Relaxed structures from a DFT study of SiF2N(CH3)2 adsorbed on Si-terminated tetragonal WSi2(112)

They can include metastable forms and reference structures, such as a clean host or a free molecule. Learned potentials proposed many of the starting structures, and made any amorphous part.

A slab (C2F2H6NSi61W24), relaxed in rev-vdW-DF2 with the first 48 atoms held:
96
Lattice="12.8777 0 0 -3.2607 9.6582 0 0 0 25" pbc="T T F"
Si 3.079 3.092 6
Si 9.518 3.092 6
Si -0.154 6.311 6
Si 6.285 6.311 6
Si 3.051 9.531 6
Si 9.49 9.531 6
Si 5.51 2.3 6.67
Si 11.949 2.3 6.67
Si 2.276 5.519 6.67
Si 8.715 5.519 6.67
Si -0.957 8.739 6.67
Si 5.482 8.739 6.67
W 1.479 1.485 7.322
W 7.918 1.485 7.322
W 4.685 4.705 7.322
W 11.124 4.705 7.322
W 1.451 7.924 7.322
W 7.89 7.924 7.322
Si 3.887 0.671 7.973
Si 10.326 0.671 7.973
Si 0.654 3.89 7.973
Si 7.093 3.89 7.973
Si 3.86 7.109 7.973
Si 10.299 7.109 7.973
Si 3.085 3.098 8.643
Si 9.524 3.098 8.643
Si -0.148 6.317 8.643
Si 6.29 6.317 8.643
Si 3.057 9.537 8.643
Si 9.496 9.537 8.643
W 5.493 2.283 9.294
W 11.932 2.283 9.294
W 2.26 5.503 9.294
W 8.699 5.503 9.294
W -0.973 8.722 9.294
W 5.465 8.722 9.294
Si 1.462 1.468 9.946
Si 7.901 1.468 9.946
Si 4.668 4.688 9.946
Si 11.107 4.688 9.946
Si 1.435 7.907 9.946
Si 7.874 7.907 9.946
Si 3.893 0.676 10.616
Si 10.332 0.676 10.616
Si 0.66 3.896 10.616
Si 7.099 3.896 10.616
Si 3.866 7.115 10.616
Si 10.304 7.115 10.616
W 3.074 3.092 11.27
W 9.515 3.097 11.266
W -0.165 6.315 11.291
W 6.283 6.31 11.268
W 3.054 9.521 11.267
W 9.492 9.515 11.274
Si 5.51 2.297 11.883
Si 11.947 2.298 11.883
Si 2.271 5.507 11.886
Si 8.706 5.512 11.904
Si -0.977 8.748 11.874
Si 5.476 8.737 11.881
Si 1.476 7.91 12.686
Si 1.47 1.448 12.774
Si 7.894 1.451 12.779
Si 4.664 4.666 12.753
Si 11.101 4.672 12.775
Si 7.87 7.9 12.766
W 3.934 0.703 13.167
W 10.348 0.705 13.175
W 0.69 3.912 13.186
W 7.101 3.91 13.156
W 3.886 7.141 13.185
W 10.334 7.156 13.298
Si 3.085 3.021 13.889
Si 9.532 3.063 13.878
Si -0.124 6.246 13.865
Si 6.283 6.289 13.878
Si 3.054 9.494 13.889
Si 9.484 9.525 13.86
Si 5.684 2.237 14.402
Si 12.118 2.237 14.408
Si 2.543 5.379 14.397
Si 8.742 5.404 14.422
Si -0.536 8.581 14.404
Si 5.633 8.701 14.397
Si 10.429 7.179 15.804
H 1.012 0.467 16.298
N -1.019 8.38 16.256
H 0.412 6.841 16.641
F -1.959 5.909 16.689
F 9.253 7.808 16.724
C 1.824 0.009 16.878
H 2.682 0.699 16.89
H 0.95 8.502 17.042
C 0.098 7.804 17.059
H -1.788 9.482 17.903
H -0.235 7.652 18.095

A slab (C2F2H6NSi61W24), relaxed in rev-vdW-DF2 with the first 48 atoms held:
96
Lattice="12.8777 0 0 -3.2607 9.6582 0 0 0 25" pbc="T T F"
Si 3.079 3.092 6
Si 9.518 3.092 6
Si -0.154 6.311 6
Si 6.285 6.311 6
Si 3.051 9.531 6
Si 9.49 9.531 6
Si 5.51 2.3 6.67
Si 11.949 2.3 6.67
Si 2.276 5.519 6.67
Si 8.715 5.519 6.67
Si -0.957 8.739 6.67
Si 5.482 8.739 6.67
W 1.479 1.485 7.322
W 7.918 1.485 7.322
W 4.685 4.705 7.322
W 11.124 4.705 7.322
W 1.451 7.924 7.322
W 7.89 7.924 7.322
Si 3.887 0.671 7.973
Si 10.326 0.671 7.973
Si 0.654 3.89 7.973
Si 7.093 3.89 7.973
Si 3.86 7.109 7.973
Si 10.299 7.109 7.973
Si 3.085 3.098 8.643
Si 9.524 3.098 8.643
Si -0.148 6.317 8.643
Si 6.29 6.317 8.643
Si 3.057 9.537 8.643
Si 9.496 9.537 8.643
W 5.493 2.283 9.294
W 11.932 2.283 9.294
W 2.26 5.503 9.294
W 8.699 5.503 9.294
W -0.973 8.722 9.294
W 5.465 8.722 9.294
Si 1.462 1.468 9.946
Si 7.901 1.468 9.946
Si 4.668 4.688 9.946
Si 11.107 4.688 9.946
Si 1.435 7.907 9.946
Si 7.874 7.907 9.946
Si 3.893 0.676 10.616
Si 10.332 0.676 10.616
Si 0.66 3.896 10.616
Si 7.099 3.896 10.616
Si 3.866 7.115 10.616
Si 10.304 7.115 10.616
W 3.075 3.094 11.279
W 9.51 3.087 11.272
W -0.15 6.311 11.282
W 6.264 6.311 11.275
W 3.051 9.512 11.305
W 9.484 9.531 11.271
Si 5.499 2.293 11.893
Si 11.946 2.295 11.872
Si 2.289 5.503 11.852
Si 8.703 5.525 11.89
Si -0.967 8.738 11.884
Si 5.499 8.715 11.885
Si 7.884 1.509 12.692
Si 11.072 4.685 12.742
Si 1.407 7.92 12.729
Si 1.435 1.468 12.752
Si 4.649 4.685 12.774
Si 7.859 7.925 12.785
W 3.918 0.701 13.187
W 10.377 0.728 13.176
W 0.678 3.911 13.175
W 7.127 3.916 13.175
W 10.322 7.145 13.178
W 3.903 7.125 13.309
Si 3.014 3.095 13.89
Si 9.474 3.109 13.89
Si -0.269 6.316 13.873
Si 6.313 6.314 13.854
Si 2.95 9.532 13.927
Si 9.438 9.54 13.891
Si 5.291 9.226 14.343
Si 11.855 2.534 14.375
Si 5.371 2.586 14.409
Si 8.679 5.671 14.429
Si 1.993 5.781 14.355
Si -1.091 9.003 14.398
Si 3.992 6.721 15.766
N 2.302 5.991 16.245
H 1.403 7.929 16.223
F 4.935 5.585 16.442
H 2.985 4.021 16.665
C 1.389 7.013 16.832
H 0.363 6.616 16.856
F 4.131 7.917 16.858
H 1.262 4.327 17.049
C 2.276 4.754 17.068
H 1.721 7.255 17.852
H 2.56 4.997 18.102

A slab (C2F2H6NSi61W24), relaxed in rev-vdW-DF2 with the first 48 atoms held:
96
Lattice="12.8777 0 0 -3.2607 9.6582 0 0 0 25" pbc="T T F"
Si 3.079 3.092 6
Si 9.518 3.092 6
Si -0.154 6.311 6
Si 6.285 6.311 6
Si 3.051 9.531 6
Si 9.49 9.531 6
Si 5.51 2.3 6.67
Si 11.949 2.3 6.67
Si 2.276 5.519 6.67
Si 8.715 5.519 6.67
Si -0.957 8.739 6.67
Si 5.482 8.739 6.67
W 1.479 1.485 7.322
W 7.918 1.485 7.322
W 4.685 4.705 7.322
W 11.124 4.705 7.322
W 1.451 7.924 7.322
W 7.89 7.924 7.322
Si 3.887 0.671 7.973
Si 10.326 0.671 7.973
Si 0.654 3.89 7.973
Si 7.093 3.89 7.973
Si 3.86 7.109 7.973
Si 10.299 7.109 7.973
Si 3.085 3.098 8.643
Si 9.524 3.098 8.643
Si -0.148 6.317 8.643
Si 6.29 6.317 8.643
Si 3.057 9.537 8.643
Si 9.496 9.537 8.643
W 5.493 2.283 9.294
W 11.932 2.283 9.294
W 2.26 5.503 9.294
W 8.699 5.503 9.294
W -0.973 8.722 9.294
W 5.465 8.722 9.294
Si 1.462 1.468 9.946
Si 7.901 1.468 9.946
Si 4.668 4.688 9.946
Si 11.107 4.688 9.946
Si 1.435 7.907 9.946
Si 7.874 7.907 9.946
Si 3.893 0.676 10.616
Si 10.332 0.676 10.616
Si 0.66 3.896 10.616
Si 7.099 3.896 10.616
Si 3.866 7.115 10.616
Si 10.304 7.115 10.616
W 3.069 3.096 11.291
W 9.517 3.09 11.268
W -0.152 6.295 11.274
W 6.287 6.302 11.267
W 3.047 9.53 11.27
W 9.488 9.535 11.265
Si 5.504 2.288 11.886
Si 11.939 2.292 11.902
Si 2.256 5.528 11.873
Si 8.71 5.516 11.881
Si -0.959 8.736 11.883
Si 5.482 8.736 11.883
Si 4.709 4.691 12.688
Si 7.898 1.447 12.754
Si 1.457 1.453 12.775
Si 11.103 4.679 12.771
Si 1.442 7.887 12.774
Si 7.867 7.889 12.778
W 3.923 0.693 13.185
W 10.335 0.689 13.156
W 7.119 3.921 13.185
W 3.905 7.142 13.168
W 10.321 7.143 13.174
W 0.691 3.935 13.298
Si 3.112 3.026 13.866
Si 9.516 3.073 13.879
Si -0.16 6.304 13.861
Si 6.286 6.278 13.89
Si 3.055 9.461 13.889
Si 9.505 9.502 13.878
Si 5.771 2.163 14.397
Si 11.971 2.188 14.418
Si 2.696 5.361 14.403
Si 8.851 5.495 14.398
Si -0.787 8.675 14.408
Si 5.647 8.684 14.402
Si 0.789 3.955 15.804
N 2.217 5.156 16.256
H 0.98 6.897 16.306
H 3.65 3.618 16.636
F 1.278 2.683 16.687
F -0.39 4.581 16.721
C 1.795 6.441 16.883
H 2.651 7.133 16.896
H 4.189 5.28 17.035
C 3.337 4.581 17.055
H 1.447 6.25 17.908
H 3.007 4.429 18.093

A slab (C2F2H6NSi61W24), relaxed in rev-vdW-DF2 with the first 48 atoms held:
96
Lattice="12.8777 0 0 -3.2607 9.6582 0 0 0 25" pbc="T T F"
Si 3.079 3.092 6
Si 9.518 3.092 6
Si -0.154 6.311 6
Si 6.285 6.311 6
Si 3.051 9.531 6
Si 9.49 9.531 6
Si 5.51 2.3 6.67
Si 11.949 2.3 6.67
Si 2.276 5.519 6.67
Si 8.715 5.519 6.67
Si -0.957 8.739 6.67
Si 5.482 8.739 6.67
W 1.479 1.485 7.322
W 7.918 1.485 7.322
W 4.685 4.705 7.322
W 11.124 4.705 7.322
W 1.451 7.924 7.322
W 7.89 7.924 7.322
Si 3.887 0.671 7.973
Si 10.326 0.671 7.973
Si 0.654 3.89 7.973
Si 7.093 3.89 7.973
Si 3.86 7.109 7.973
Si 10.299 7.109 7.973
Si 3.085 3.098 8.643
Si 9.524 3.098 8.643
Si -0.148 6.317 8.643
Si 6.29 6.317 8.643
Si 3.057 9.537 8.643
Si 9.496 9.537 8.643
W 5.493 2.283 9.294
W 11.932 2.283 9.294
W 2.26 5.503 9.294
W 8.699 5.503 9.294
W -0.973 8.722 9.294
W 5.465 8.722 9.294
Si 1.462 1.468 9.946
Si 7.901 1.468 9.946
Si 4.668 4.688 9.946
Si 11.107 4.688 9.946
Si 1.435 7.907 9.946
Si 7.874 7.907 9.946
Si 3.893 0.676 10.616
Si 10.332 0.676 10.616
Si 0.66 3.896 10.616
Si 7.099 3.896 10.616
Si 3.866 7.115 10.616
Si 10.304 7.115 10.616
W 3.078 3.096 11.28
W 9.514 3.086 11.276
W -0.155 6.307 11.277
W 6.267 6.311 11.307
W 3.056 9.51 11.274
W 9.483 9.523 11.274
Si 5.515 2.286 11.89
Si 11.941 2.3 11.873
Si 2.259 5.533 11.851
Si 8.71 5.508 11.892
Si -0.961 8.733 11.886
Si 5.462 8.752 11.884
Si 1.458 1.435 12.744
Si 4.68 4.658 12.727
Si 7.919 7.891 12.69
Si 7.922 1.457 12.763
Si 11.108 4.665 12.756
Si 1.425 7.881 12.778
W 3.92 0.694 13.171
W 10.379 0.723 13.177
W 0.674 3.916 13.174
W 7.122 3.919 13.188
W 10.33 7.145 13.185
W 3.877 7.15 13.31
Si 3.059 9.534 13.843
Si 3.083 2.979 13.868
Si 9.525 3.035 13.9
Si 6.287 6.207 13.929
Si -0.153 6.255 13.892
Si 9.51 9.479 13.898
Si 5.979 8.543 14.342
Si -0.669 2.186 14.371
Si 5.748 2.185 14.425
Si 2.534 5.238 14.354
Si 9.003 5.382 14.402
Si -0.719 8.633 14.407
Si 3.465 7.242 15.766
H 4.696 4.665 16.218
N 2.749 5.549 16.244
F 2.319 8.177 16.436
H 0.774 6.214 16.674
C 3.78 4.643 16.828
H 3.392 3.614 16.854
F 4.657 7.399 16.861
H 1.098 4.493 17.053
C 1.516 5.512 17.072
H 4.021 4.979 17.848
H 1.762 5.796 18.106
